Relaxed point defects in HfZr2TiAl2Fe6 (P3m1)

Each is one defect in a periodic cell, named by the atoms that it adds and removes. Nearby atoms may have rearranged, and its site needn't be the most stable one. Unless it was free, the lattice is the bulk crystal's, which may come from another functional.

One Hf vacancy (Al16Fe48Hf7Ti8Zr16, net moment 0.2 μB), relaxed in r2SCAN:
95
Lattice="4.9967 -8.6545 0 -9.9934 0 0 0 0 -16.3823" pbc="T T T"
Al -2.489 -4.322 -16.361
Al 2.489 -4.322 -16.361
Al -4.997 0 -16.375
Al 0 -0.011 -16.361
Hf 0 -5.79 -15.852
Hf -7.477 -1.432 -15.852
Hf -2.516 -1.432 -15.852
Fe -3.689 -7.948 -14.329
Fe -1.282 -7.914 -14.326
Fe 1.282 -7.914 -14.326
Fe 3.689 -7.948 -14.329
Fe -2.456 -5.813 -14.329
Fe 2.456 -5.813 -14.329
Fe -1.203 -3.58 -14.331
Fe 1.203 -3.58 -14.331
Fe -6.23 -3.548 -14.329
Fe -3.764 -3.548 -14.329
Fe -4.997 -1.481 -14.326
Fe 0 -1.495 -14.331
Zr -4.997 -5.77 -13.019
Zr 0 -5.77 -12.766
Zr -7.495 -1.442 -12.766
Zr -2.499 -1.442 -12.766
Al -4.997 -8.643 -12.288
Al -7.485 -4.333 -12.288
Al -2.508 -4.333 -12.288
Al -4.997 0 -12.271
Ti -2.512 -7.204 -11.797
Ti 2.512 -7.204 -11.797
Ti -4.997 -2.9 -11.797
Ti 0 -2.885 -11.813
Fe -4.997 -7.167 -10.266
Fe -6.207 -5.071 -10.266
Fe -3.787 -5.071 -10.266
Fe 0 -7.174 -10.233
Fe -1.217 -5.069 -10.244
Fe 1.217 -5.069 -10.244
Fe -7.493 -2.846 -10.244
Fe -2.5 -2.846 -10.244
Fe -8.71 -0.739 -10.244
Fe -6.279 -0.74 -10.233
Fe -3.714 -0.74 -10.233
Fe -1.284 -0.739 -10.244
Zr -2.499 -7.212 -8.78
Zr 2.499 -7.212 -8.78
Zr -4.997 -2.885 -8.78
Zr 0 -2.885 -8.791
Al -4.997 -8.652 -8.199
Al -7.493 -4.329 -8.199
Al -2.501 -4.329 -8.199
Al -4.997 0 -8.183
Hf -4.997 -5.77 -7.663
Hf 0 -5.769 -7.64
Hf -7.495 -1.443 -7.64
Hf -2.498 -1.443 -7.64
Fe -3.71 -7.913 -6.155
Fe 3.71 -7.913 -6.155
Fe -2.497 -5.812 -6.155
Fe 2.497 -5.812 -6.155
Fe -6.21 -3.584 -6.155
Fe -3.783 -3.584 -6.155
Fe -1.211 -3.584 -6.152
Fe 1.211 -3.584 -6.152
Fe 0 -1.486 -6.152
Fe -1.284 -7.913 -6.14
Fe 1.284 -7.913 -6.14
Fe -4.997 -1.482 -6.14
Zr -4.997 -5.77 -4.611
Zr 0 -5.779 -4.572
Zr -7.487 -1.438 -4.572
Zr -2.507 -1.438 -4.572
Al -2.492 -4.324 -4.102
Al 2.492 -4.324 -4.102
Al -4.997 0 -4.07
Al 0 -0.007 -4.102
Ti -2.51 -7.205 -3.559
Ti 2.51 -7.205 -3.559
Ti -4.997 -2.898 -3.559
Ti 0 -2.885 -3.599
Fe -4.997 -7.183 -2.087
Fe -6.221 -5.063 -2.087
Fe -3.773 -5.063 -2.087
Fe 0 -7.168 -2.02
Fe -1.221 -5.069 -2.036
Fe 1.221 -5.069 -2.036
Fe -7.491 -2.85 -2.036
Fe -2.502 -2.85 -2.036
Fe -8.713 -0.735 -2.036
Fe -6.284 -0.743 -2.02
Fe -3.71 -0.743 -2.02
Fe -1.281 -0.735 -2.036
Zr 0 -2.885 -0.569
Zr -2.649 -7.125 -0.495
Zr 2.649 -7.125 -0.495
Zr -4.997 -3.058 -0.495

One Zr vacancy (Al16Fe48Hf8Ti8Zr15, net moment 0.2 μB), relaxed in r2SCAN:
95
Lattice="4.9967 -8.6545 0 -9.9934 0 0 0 0 -16.3823" pbc="T T T"
Al -2.498 -4.326 -16.378
Al -4.996 0 -16.378
Al -0.001 0 -16.378
Hf -4.997 -5.77 -15.836
Hf 0 -5.77 -15.836
Hf -7.495 -1.442 -15.836
Hf -2.498 -1.442 -15.824
Fe -3.711 -7.912 -14.335
Fe -1.286 -7.912 -14.335
Fe 1.285 -7.911 -14.337
Fe 3.712 -7.911 -14.337
Fe -2.498 -5.812 -14.335
Fe 2.498 -5.812 -14.345
Fe -6.209 -3.585 -14.345
Fe -3.785 -3.586 -14.337
Fe -1.212 -3.586 -14.337
Fe 1.213 -3.585 -14.345
Fe -4.998 -1.484 -14.337
Fe 0.002 -1.484 -14.337
Zr -4.981 -5.779 -12.772
Zr -0.016 -5.779 -12.772
Zr -7.495 -1.424 -12.772
Zr -2.498 -1.442 -12.763
Al -4.993 -8.653 -12.277
Al -0.003 -8.653 -12.277
Al -2.498 -4.331 -12.277
Al 2.498 -4.327 -12.296
Ti 2.498 -7.208 -11.807
Ti -5 -2.887 -11.807
Ti 0.004 -2.887 -11.807
Ti -2.498 -7.212 -11.507
Fe -5.009 -7.174 -10.237
Fe 0.013 -7.174 -10.237
Fe -6.21 -5.069 -10.249
Fe -3.787 -5.056 -10.237
Fe -1.21 -5.056 -10.237
Fe 1.213 -5.069 -10.249
Fe -7.495 -2.843 -10.249
Fe -2.498 -2.839 -10.238
Fe -8.718 -0.751 -10.237
Fe -6.272 -0.751 -10.237
Fe -3.708 -0.744 -10.238
Fe -1.289 -0.744 -10.238
Zr 2.498 -7.194 -8.763
Zr -5.013 -2.894 -8.763
Zr 0.016 -2.894 -8.763
Al -2.498 -4.328 -8.201
Al 2.498 -4.327 -8.193
Al -4.997 0 -8.201
Al 0 0 -8.201
Hf -4.859 -5.849 -7.72
Hf -0.138 -5.849 -7.72
Hf -2.498 -1.442 -7.661
Hf -7.495 -1.283 -7.72
Fe 1.282 -7.913 -6.161
Fe 3.715 -7.913 -6.161
Fe 2.498 -5.819 -6.169
Fe -6.203 -3.581 -6.169
Fe -3.782 -3.588 -6.161
Fe -1.215 -3.588 -6.161
Fe 1.207 -3.581 -6.169
Fe -4.998 -1.481 -6.161
Fe 0.001 -1.481 -6.161
Fe -3.716 -7.915 -6.12
Fe -1.281 -7.915 -6.12
Fe -2.498 -5.807 -6.12
Zr -4.991 -5.773 -4.618
Zr -0.006 -5.773 -4.618
Zr -7.495 -1.436 -4.618
Zr -2.498 -1.442 -4.593
Al -2.498 -4.321 -4.091
Al 2.498 -4.327 -4.115
Al -4.992 -0.003 -4.091
Al -0.005 -0.003 -4.091
Ti -2.498 -7.212 -3.572
Ti 2.498 -7.206 -3.616
Ti -5.002 -2.888 -3.616
Ti 0.006 -2.888 -3.616
Fe -6.214 -5.067 -2.062
Fe 1.218 -5.067 -2.062
Fe -7.495 -2.848 -2.062
Fe -4.996 -7.173 -2.049
Fe 0 -7.173 -2.049
Fe -3.781 -5.069 -2.049
Fe -1.215 -5.069 -2.049
Fe -2.498 -2.844 -2.05
Fe -8.71 -0.741 -2.049
Fe -6.28 -0.741 -2.049
Fe -3.712 -0.741 -2.05
Fe -1.284 -0.741 -2.05
Zr -2.498 -7.212 -0.572
Zr 2.498 -7.213 -0.593
Zr -4.996 -2.885 -0.593
Zr -0.001 -2.885 -0.593
Al 2.498 -4.327 -0.007

One Ti vacancy (Al16Fe48Hf8Ti7Zr16, net moment 1.4 μB), relaxed in r2SCAN:
95
Lattice="4.9967 -8.6545 0 -9.9934 0 0 0 0 -16.3823" pbc="T T T"
Al 2.498 -4.327 -16.358
Hf -4.992 -5.773 -15.82
Hf -0.005 -5.773 -15.82
Hf -7.495 -1.437 -15.82
Hf -2.498 -1.442 -15.834
Fe -3.719 -7.917 -14.387
Fe -1.278 -7.917 -14.387
Fe -2.498 -5.803 -14.387
Fe 1.284 -7.915 -14.338
Fe 3.713 -7.915 -14.338
Fe 2.498 -5.824 -14.317
Fe -6.199 -3.579 -14.317
Fe -3.78 -3.585 -14.338
Fe -1.216 -3.585 -14.338
Fe 1.202 -3.579 -14.317
Fe -4.995 -1.481 -14.338
Fe -0.002 -1.481 -14.338
Zr -2.498 -1.442 -12.774
Zr -4.889 -5.832 -12.73
Zr -0.108 -5.832 -12.73
Zr -7.495 -1.318 -12.73
Al -2.498 -4.299 -12.275
Al 2.498 -4.327 -12.288
Al -4.972 -0.014 -12.275
Al -0.025 -0.014 -12.275
Ti 2.498 -7.193 -11.804
Ti -5.014 -2.895 -11.804
Ti 0.017 -2.895 -11.804
Fe -5.053 -7.174 -10.224
Fe 0.056 -7.174 -10.224
Fe -6.22 -5.064 -10.233
Fe 1.223 -5.064 -10.233
Fe -3.809 -5.019 -10.224
Fe -1.188 -5.019 -10.224
Fe -7.495 -2.855 -10.233
Fe -2.498 -2.835 -10.228
Fe -8.739 -0.789 -10.224
Fe -6.251 -0.789 -10.224
Fe -3.705 -0.746 -10.228
Fe -1.292 -0.746 -10.228
Zr -2.498 -7.212 -8.997
Zr 2.498 -7.205 -8.756
Zr -5.003 -2.888 -8.756
Zr 0.006 -2.888 -8.756
Al -4.989 -8.65 -8.185
Al -0.007 -8.65 -8.185
Al -2.498 -4.336 -8.185
Al 2.498 -4.327 -8.18
Hf -4.974 -5.783 -7.652
Hf -0.023 -5.783 -7.652
Hf -7.495 -1.416 -7.652
Hf -2.498 -1.442 -7.646
Fe -3.706 -7.909 -6.162
Fe -1.291 -7.909 -6.162
Fe 1.285 -7.913 -6.151
Fe 3.712 -7.913 -6.151
Fe -2.498 -5.818 -6.162
Fe -3.783 -3.585 -6.151
Fe -1.213 -3.585 -6.151
Fe -4.997 -1.484 -6.151
Fe 0 -1.484 -6.151
Fe 2.498 -5.812 -6.147
Fe -6.209 -3.585 -6.147
Fe 1.213 -3.585 -6.147
Zr -5 -5.768 -4.587
Zr 0.004 -5.768 -4.587
Zr -7.495 -1.446 -4.587
Zr -2.498 -1.442 -4.586
Al -4.992 -8.652 -4.098
Al -0.005 -8.652 -4.098
Al -2.498 -4.333 -4.098
Al 2.498 -4.327 -4.086
Ti -2.498 -7.212 -3.61
Ti 2.498 -7.213 -3.601
Ti -4.996 -2.884 -3.601
Ti -0.001 -2.884 -3.601
Fe -2.498 -2.845 -2.052
Fe -3.713 -0.741 -2.052
Fe -1.284 -0.741 -2.052
Fe -4.999 -7.172 -2.049
Fe 0.002 -7.172 -2.049
Fe -6.214 -5.067 -2.038
Fe -3.784 -5.066 -2.049
Fe -1.213 -5.066 -2.049
Fe 1.217 -5.067 -2.038
Fe -7.495 -2.848 -2.038
Fe -8.711 -0.743 -2.049
Fe -6.279 -0.743 -2.049
Zr -2.498 -7.212 -0.604
Zr 2.498 -7.209 -0.579
Zr -4.999 -2.886 -0.579
Zr 0.002 -2.886 -0.579
Al -2.498 -4.318 -0.01
Al -4.988 -0.005 -0.01
Al -0.008 -0.005 -0.01

One Fe vacancy (Al16Fe47Hf8Ti8Zr16, net moment 1.4 μB), relaxed in r2SCAN:
95
Lattice="4.9967 -8.6545 0 -9.9934 0 0 0 0 -16.3823" pbc="T T T"
Al -7.491 -4.33 -16.373
Hf -4.994 -5.771 -15.84
Hf 0.003 -5.771 -15.836
Hf -7.492 -1.445 -15.836
Hf -2.491 -1.447 -15.846
Fe 3.714 -7.916 -14.353
Fe -3.779 -3.586 -14.353
Fe -3.714 -7.91 -14.339
Fe -1.287 -7.911 -14.346
Fe 1.29 -7.912 -14.342
Fe -2.502 -5.811 -14.339
Fe 2.499 -5.808 -14.325
Fe -6.212 -3.587 -14.325
Fe -1.21 -3.588 -14.346
Fe 1.211 -3.584 -14.344
Fe -4.995 -1.488 -14.342
Fe 0.004 -1.486 -14.346
Zr -4.996 -5.77 -12.791
Zr 0.002 -5.769 -12.774
Zr -2.485 -1.45 -12.787
Zr -7.495 -1.444 -12.774
Al -0.007 -8.65 -12.295
Al 4.994 -8.653 -12.288
Al -7.488 -4.331 -12.254
Al -2.501 -4.326 -12.288
Ti 2.462 -7.279 -11.843
Ti -2.515 -7.203 -11.813
Ti 0.006 -2.888 -11.806
Ti -4.957 -2.82 -11.843
Fe -5.029 -7.152 -10.234
Fe -0.005 -7.173 -10.247
Fe -3.816 -5.051 -10.234
Fe -1.215 -5.06 -10.24
Fe 1.217 -5.082 -10.23
Fe -7.482 -2.84 -10.23
Fe -2.504 -2.848 -10.246
Fe -8.717 -0.744 -10.24
Fe -6.282 -0.736 -10.247
Fe -3.717 -0.739 -10.247
Fe -1.284 -0.735 -10.246
Zr -2.514 -7.203 -8.784
Zr 2.497 -7.214 -8.792
Zr -4.996 -2.883 -8.792
Zr 0.001 -2.885 -8.77
Al 4.991 -8.652 -8.187
Al -2.503 -4.324 -8.187
Al 2.486 -4.32 -8.174
Al -4.996 0 -8.198
Hf 0.005 -5.771 -7.651
Hf -7.491 -1.446 -7.651
Hf -2.499 -1.442 -7.658
Hf -4.974 -5.783 -7.572
Fe -1.286 -7.912 -6.159
Fe 1.289 -7.914 -6.161
Fe 2.504 -5.813 -6.159
Fe -6.205 -3.589 -6.159
Fe -1.212 -3.585 -6.151
Fe -4.994 -1.486 -6.161
Fe 0.001 -1.485 -6.151
Fe -3.709 -7.916 -6.149
Fe 3.711 -7.917 -6.143
Fe -2.495 -5.812 -6.149
Fe -3.78 -3.583 -6.143
Fe 1.208 -3.582 -6.135
Zr -4.989 -5.774 -4.558
Zr 0.008 -5.772 -4.585
Zr -7.489 -1.448 -4.585
Zr -2.495 -1.444 -4.588
Al -7.487 -4.332 -4.096
Al -2.491 -4.329 -4.093
Al -9.988 -0.005 -4.093
Al -4.993 -0.002 -4.103
Ti -2.491 -7.216 -3.609
Ti 2.502 -7.218 -3.604
Ti -4.99 -2.885 -3.604
Ti 0.005 -2.888 -3.601
Fe 0.006 -7.177 -2.052
Fe -6.273 -0.743 -2.052
Fe -3.71 -0.743 -2.053
Fe -4.993 -7.177 -2.046
Fe -6.211 -5.069 -2.043
Fe -3.776 -5.069 -2.046
Fe -1.21 -5.071 -2.049
Fe 1.222 -5.07 -2.046
Fe -7.49 -2.85 -2.046
Fe -2.494 -2.848 -2.048
Fe -8.705 -0.744 -2.049
Fe -1.279 -0.743 -2.048
Zr -2.493 -7.215 -0.585
Zr 2.502 -7.213 -0.579
Zr -4.994 -2.887 -0.579
Zr 0.005 -2.888 -0.583
Al -2.493 -4.332 -0.002
Al -9.987 -0.002 -0.002
Al -4.992 -0.002 0

One Al vacancy (Al15Fe48Hf8Ti8Zr16, net moment 0.2 μB), relaxed in r2SCAN:
95
Lattice="4.9967 -8.6545 0 -9.9934 0 0 0 0 -16.3823" pbc="T T T"
Al -7.494 -4.326 -16.376
Al -2.5 -4.326 -16.376
Al -4.997 -0.002 -16.376
Al 0 0 -16.34
Hf -4.997 -5.769 -15.815
Hf 0 -5.77 -15.836
Hf -7.494 -1.443 -15.815
Hf -2.499 -1.443 -15.815
Fe -3.725 -7.92 -14.266
Fe -1.288 -7.913 -14.337
Fe 1.288 -7.913 -14.337
Fe 3.725 -7.92 -14.266
Fe -2.5 -5.813 -14.337
Fe 2.5 -5.813 -14.337
Fe -6.211 -3.586 -14.334
Fe -3.783 -3.586 -14.334
Fe -1.213 -3.583 -14.337
Fe 1.213 -3.583 -14.337
Fe -4.997 -1.483 -14.334
Fe 0 -1.469 -14.266
Zr -4.997 -5.782 -12.758
Zr 0 -5.77 -12.78
Zr -7.506 -1.436 -12.758
Zr -2.487 -1.436 -12.758
Al -7.492 -4.325 -12.284
Al -2.502 -4.325 -12.284
Al -4.997 -0.004 -12.284
Ti -2.462 -7.191 -11.8
Ti 2.462 -7.191 -11.8
Ti -4.997 -2.885 -11.807
Ti 0 -2.927 -11.8
Fe -4.997 -7.197 -10.326
Fe -8.731 -0.729 -10.326
Fe -1.262 -0.729 -10.326
Fe 0 -7.175 -10.241
Fe -6.213 -5.071 -10.242
Fe -3.781 -5.071 -10.242
Fe -1.217 -5.067 -10.241
Fe 1.217 -5.067 -10.241
Fe -7.498 -2.845 -10.242
Fe -2.495 -2.845 -10.242
Fe -6.282 -0.738 -10.242
Fe -3.711 -0.738 -10.242
Zr -2.496 -7.211 -8.794
Zr 2.496 -7.211 -8.794
Zr -4.997 -2.885 -8.782
Zr 0 -2.888 -8.794
Al -2.498 -4.327 -8.192
Al 2.498 -4.327 -8.192
Al -4.997 0 -8.192
Al 0 0 -8.236
Hf -4.997 -5.77 -7.66
Hf -7.495 -1.442 -7.66
Hf -2.498 -1.442 -7.66
Hf 0 -5.77 -7.649
Fe -3.715 -7.915 -6.174
Fe -1.286 -7.912 -6.153
Fe 1.286 -7.912 -6.153
Fe 3.715 -7.915 -6.174
Fe -2.498 -5.812 -6.153
Fe 2.498 -5.812 -6.153
Fe -6.207 -3.584 -6.152
Fe -3.786 -3.584 -6.152
Fe -1.212 -3.585 -6.153
Fe 1.212 -3.585 -6.153
Fe -4.997 -1.487 -6.152
Fe 0 -1.48 -6.174
Zr -4.997 -5.771 -4.585
Zr 0 -5.77 -4.58
Zr -7.496 -1.442 -4.585
Zr -2.497 -1.442 -4.585
Al -2.499 -4.327 -4.093
Al 2.499 -4.327 -4.093
Al -4.997 -0.001 -4.093
Al 0 0 -4.094
Ti -2.499 -7.212 -3.602
Ti 2.499 -7.212 -3.602
Ti -4.997 -2.885 -3.604
Ti 0 -2.884 -3.602
Fe -4.997 -7.177 -2.028
Fe 0 -7.172 -2.044
Fe -6.213 -5.068 -2.043
Fe -3.781 -5.068 -2.043
Fe -1.215 -5.068 -2.044
Fe 1.215 -5.068 -2.044
Fe -7.495 -2.846 -2.043
Fe -2.498 -2.846 -2.043
Fe -8.714 -0.739 -2.028
Fe -6.279 -0.74 -2.043
Fe -3.714 -0.74 -2.043
Fe -1.28 -0.739 -2.028
Zr -2.497 -7.211 -0.573
Zr 2.497 -7.211 -0.573
Zr -4.997 -2.885 -0.575
Zr 0 -2.886 -0.573
